Relaxed structures from a DFT study of AlMe3 adsorbed on bare Cu(110)

They can include metastable forms and reference structures, such as a clean host or a free molecule. Learned potentials proposed many of the starting structures, and made any amorphous part.

A slab (AlC3Cu72H9), relaxed in r2SCAN+rVV10 with the first 24 atoms held:
85
Lattice="10.07 0 0 0 10.6809 0 0 0 27" pbc="T T F"
Cu 1.259 1.78 5
Cu 3.776 1.78 5
Cu 6.294 1.78 5
Cu 8.811 1.78 5
Cu 1.259 5.34 5
Cu 3.776 5.34 5
Cu 6.294 5.34 5
Cu 8.811 5.34 5
Cu 1.259 8.901 5
Cu 3.776 8.901 5
Cu 6.294 8.901 5
Cu 8.811 8.901 5
Cu 0 0 6.259
Cu 2.518 0 6.259
Cu 5.035 0 6.259
Cu 7.553 0 6.259
Cu 0 3.56 6.259
Cu 2.518 3.56 6.259
Cu 5.035 3.56 6.259
Cu 7.553 3.56 6.259
Cu 0 7.121 6.259
Cu 2.518 7.121 6.259
Cu 5.035 7.121 6.259
Cu 7.553 7.121 6.259
Cu 1.257 1.778 7.505
Cu 3.778 1.78 7.509
Cu 6.294 1.781 7.492
Cu 8.813 1.773 7.502
Cu 1.259 5.336 7.504
Cu 3.776 5.339 7.507
Cu 6.296 5.343 7.503
Cu 8.809 5.341 7.5
Cu 1.254 8.903 7.501
Cu 3.777 8.9 7.507
Cu 6.303 8.898 7.504
Cu 8.807 8.905 7.508
Cu 5.034 3.571 8.747
Cu 7.554 3.558 8.748
Cu 2.518 7.111 8.749
Cu 10.068 7.116 8.738
Cu 0.001 0.002 8.791
Cu 2.515 0.005 8.751
Cu 5.041 0 8.752
Cu 7.547 0.008 8.795
Cu 0.002 3.554 8.751
Cu 2.513 3.555 8.752
Cu 5.038 7.113 8.754
Cu 7.555 7.115 8.807
Cu 6.28 1.798 10.029
Cu 8.816 5.33 10.044
Cu 1.279 8.895 10.024
Cu 6.285 8.889 10.043
Cu 1.251 1.776 10.071
Cu 3.768 1.803 10.053
Cu 8.817 1.77 10.059
Cu 1.264 5.327 10.057
Cu 3.775 5.326 10.058
Cu 6.303 5.346 10.066
Cu 3.775 8.89 10.053
Cu 8.808 8.911 10.062
Cu 0.031 7.116 11.149
Cu 2.534 0.006 11.173
Cu 4.992 0.014 11.16
Cu 2.513 3.559 11.205
Cu 5.039 3.566 11.195
Cu 7.554 3.553 11.179
Cu 10.066 3.559 11.195
Cu 2.523 7.106 11.19
Cu 5.019 7.108 11.178
Cu 7.492 0.045 11.261
Cu 7.579 7.12 11.303
Cu 0.02 10.65 11.265
Al 8.518 9.063 12.664
H 7.357 6.43 13.127
H 0.748 10.498 13.194
H 7.043 0.909 13.294
C 7.09 10.495 13.328
H 6.076 10.101 13.447
C 7.814 7.354 13.534
H 0.872 8.798 13.58
C 0.159 9.628 13.551
H 8.679 6.992 14.099
H 7.061 7.731 14.235
H 7.606 10.304 14.283
H 9.966 9.9 14.581

A slab (AlC3Cu72H9), relaxed in r2SCAN+rVV10 with the first 24 atoms held:
85
Lattice="10.07 0 0 0 10.6809 0 0 0 27" pbc="T T F"
Cu 1.259 1.78 5
Cu 3.776 1.78 5
Cu 6.294 1.78 5
Cu 8.811 1.78 5
Cu 1.259 5.34 5
Cu 3.776 5.34 5
Cu 6.294 5.34 5
Cu 8.811 5.34 5
Cu 1.259 8.901 5
Cu 3.776 8.901 5
Cu 6.294 8.901 5
Cu 8.811 8.901 5
Cu 0 0 6.259
Cu 2.518 0 6.259
Cu 5.035 0 6.259
Cu 7.553 0 6.259
Cu 0 3.56 6.259
Cu 2.518 3.56 6.259
Cu 5.035 3.56 6.259
Cu 7.553 3.56 6.259
Cu 0 7.121 6.259
Cu 2.518 7.121 6.259
Cu 5.035 7.121 6.259
Cu 7.553 7.121 6.259
Cu 1.26 1.78 7.509
Cu 3.776 1.78 7.493
Cu 6.295 1.773 7.502
Cu 8.81 1.778 7.505
Cu 1.258 5.339 7.507
Cu 3.778 5.343 7.503
Cu 6.292 5.341 7.5
Cu 8.812 5.336 7.504
Cu 1.259 8.9 7.507
Cu 3.785 8.898 7.504
Cu 6.29 8.905 7.508
Cu 8.807 8.903 7.501
Cu 2.516 3.57 8.747
Cu 5.036 3.558 8.747
Cu 0 7.111 8.75
Cu 7.55 7.116 8.738
Cu 2.523 0 8.753
Cu 5.03 0.008 8.796
Cu 7.553 0.002 8.789
Cu 10.068 0.005 8.751
Cu 7.554 3.554 8.751
Cu 10.065 3.555 8.752
Cu 2.52 7.113 8.754
Cu 5.037 7.115 8.807
Cu 3.762 1.797 10.029
Cu 6.298 5.33 10.044
Cu 3.767 8.889 10.043
Cu 8.831 8.896 10.024
Cu 1.25 1.802 10.053
Cu 6.299 1.77 10.058
Cu 8.803 1.776 10.071
Cu 1.256 5.326 10.058
Cu 3.784 5.345 10.064
Cu 8.815 5.327 10.057
Cu 1.256 8.891 10.053
Cu 6.29 8.91 10.063
Cu 0.014 0.006 11.174
Cu 2.475 0.014 11.161
Cu 2.521 3.566 11.195
Cu 5.036 3.553 11.179
Cu 7.548 3.558 11.195
Cu 10.065 3.558 11.206
Cu 0.005 7.107 11.189
Cu 2.499 7.108 11.177
Cu 7.582 7.116 11.151
Cu 4.977 0.045 11.263
Cu 5.059 7.118 11.302
Cu 7.572 10.651 11.26
Al 5.99 9.051 12.667
H 4.818 6.412 13.12
H 8.291 10.459 13.206
H 4.541 0.916 13.296
C 4.574 10.502 13.33
H 3.555 10.122 13.449
C 5.249 7.348 13.526
H 8.412 8.756 13.583
C 7.703 9.589 13.565
H 6.1 7.004 14.123
H 4.471 7.728 14.197
H 5.089 10.302 14.284
H 7.448 9.855 14.599

A slab (AlC3Cu72H9), relaxed in rev-vdW-DF2 with the first 24 atoms held:
85
Lattice="10.204 0 0 0 10.8229 0 0 0 27.3591" pbc="T T F"
Cu 1.276 1.804 5.066
Cu 3.826 1.804 5.066
Cu 6.378 1.804 5.066
Cu 8.928 1.804 5.066
Cu 1.276 5.411 5.066
Cu 3.826 5.411 5.066
Cu 6.378 5.411 5.066
Cu 8.928 5.411 5.066
Cu 1.276 9.019 5.066
Cu 3.826 9.019 5.066
Cu 6.378 9.019 5.066
Cu 8.928 9.019 5.066
Cu 0 0 6.342
Cu 2.551 0 6.342
Cu 5.102 0 6.342
Cu 7.653 0 6.342
Cu 0 3.607 6.342
Cu 2.551 3.607 6.342
Cu 5.102 3.607 6.342
Cu 7.653 3.607 6.342
Cu 0 7.216 6.342
Cu 2.551 7.216 6.342
Cu 5.102 7.216 6.342
Cu 7.653 7.216 6.342
Cu 1.276 1.805 7.605
Cu 3.828 1.805 7.609
Cu 6.379 1.802 7.6
Cu 8.927 1.8 7.604
Cu 1.276 5.408 7.605
Cu 3.827 5.41 7.609
Cu 6.38 5.414 7.603
Cu 8.926 5.414 7.603
Cu 1.273 9.02 7.605
Cu 3.827 9.019 7.608
Cu 6.387 9.018 7.602
Cu 8.923 9.02 7.612
Cu -0.001 0.004 8.868
Cu 2.549 0.007 8.865
Cu 5.107 0.002 8.863
Cu 7.652 0.003 8.926
Cu 0 3.606 8.866
Cu 2.55 3.606 8.867
Cu 5.104 3.61 8.864
Cu 7.652 3.607 8.864
Cu 0 7.21 8.857
Cu 2.55 7.207 8.865
Cu 5.105 7.21 8.863
Cu 7.654 7.212 8.927
Cu 1.274 1.811 10.194
Cu 3.823 1.822 10.187
Cu 6.377 1.802 10.183
Cu 8.928 1.8 10.186
Cu 1.278 5.399 10.19
Cu 3.824 5.395 10.189
Cu 6.381 5.418 10.191
Cu 8.93 5.409 10.182
Cu 1.294 9.018 10.166
Cu 3.817 9.017 10.183
Cu 6.365 9.015 10.17
Cu 8.934 9.021 10.205
Cu 2.555 0.013 11.335
Cu 5.066 0.006 11.306
Cu 5.109 3.608 11.343
Cu 7.653 3.606 11.33
Cu 10.199 3.607 11.346
Cu 0.028 7.213 11.31
Cu 2.554 7.202 11.339
Cu 5.071 7.211 11.312
Cu 0.022 10.817 11.332
Cu 7.64 0 11.45
Cu 2.549 3.607 11.357
Cu 7.662 7.225 11.453
Al 8.637 9.071 12.887
H 7.198 6.451 13.265
H 7.33 0.914 13.46
C 7.635 7.402 13.642
C 7.335 10.636 13.554
H 6.304 10.294 13.729
H 0.808 8.423 13.779
H 0.68 10.185 13.756
C 0.109 9.259 13.952
H 6.82 7.874 14.215
H 8.427 7.071 14.335
H 7.899 10.475 14.495
H 10.049 9.263 15.026

A slab (AlC3Cu72H9), relaxed in vdW-DF2 with the first 24 atoms held:
85
Lattice="10.6168 0 0 0 11.2608 0 0 0 28.4661" pbc="T T F"
Cu 1.327 1.877 5.271
Cu 3.981 1.877 5.271
Cu 6.636 1.877 5.271
Cu 9.289 1.877 5.271
Cu 1.327 5.63 5.271
Cu 3.981 5.63 5.271
Cu 6.636 5.63 5.271
Cu 9.289 5.63 5.271
Cu 1.327 9.384 5.271
Cu 3.981 9.384 5.271
Cu 6.636 9.384 5.271
Cu 9.289 9.384 5.271
Cu 0 0 6.599
Cu 2.655 0 6.599
Cu 5.308 0 6.599
Cu 7.963 0 6.599
Cu 0 3.753 6.599
Cu 2.655 3.753 6.599
Cu 5.308 3.753 6.599
Cu 7.963 3.753 6.599
Cu 0 7.508 6.599
Cu 2.655 7.508 6.599
Cu 5.308 7.508 6.599
Cu 7.963 7.508 6.599
Cu 1.328 1.878 7.921
Cu 3.981 1.877 7.927
Cu 6.635 1.879 7.92
Cu 9.29 1.875 7.926
Cu 1.326 5.632 7.927
Cu 3.981 5.632 7.923
Cu 6.637 5.632 7.926
Cu 9.289 5.631 7.924
Cu 1.327 9.383 7.924
Cu 3.981 9.384 7.927
Cu 6.635 9.383 7.923
Cu 9.29 9.388 7.926
Cu 0.005 0.001 9.228
Cu 2.651 0 9.222
Cu 5.311 0 9.221
Cu 7.957 0.001 9.22
Cu 0.001 3.755 9.22
Cu 2.655 3.756 9.221
Cu 5.306 3.757 9.221
Cu 7.962 3.754 9.222
Cu 2.655 7.507 9.222
Cu 5.307 7.506 9.222
Cu 7.963 7.509 9.225
Cu 10.616 7.509 9.223
Cu 1.326 1.873 10.621
Cu 3.982 1.88 10.626
Cu 6.635 1.877 10.616
Cu 9.29 1.885 10.617
Cu 1.331 5.629 10.626
Cu 3.98 5.629 10.63
Cu 6.631 5.628 10.626
Cu 9.289 5.63 10.623
Cu 1.325 9.388 10.629
Cu 3.982 9.38 10.627
Cu 6.636 9.385 10.626
Cu 9.289 9.379 10.623
Cu 2.663 0 11.775
Cu 5.31 0 11.778
Cu 7.981 0.001 11.796
Cu 10.589 0 11.806
Cu 2.652 3.75 11.789
Cu 0.002 3.758 11.785
Cu 5.308 3.751 11.789
Cu 7.962 3.758 11.788
Cu 0.005 7.499 11.783
Cu 2.653 7.508 11.79
Cu 5.306 7.506 11.788
Cu 7.955 7.496 11.786
H 0.683 1.522 14.449
H 7.988 2.149 14.398
H 9.713 8.538 14.445
H 7.965 8.822 14.368
H 6.784 0.855 14.5
H 1.296 11.118 14.475
Al 9.245 11.104 14.503
C 0.488 0.511 14.817
C 7.782 1.163 14.827
C 8.9 9.17 14.822
H 0.571 0.553 15.915
H 7.729 1.29 15.919
H 8.82 8.979 15.901
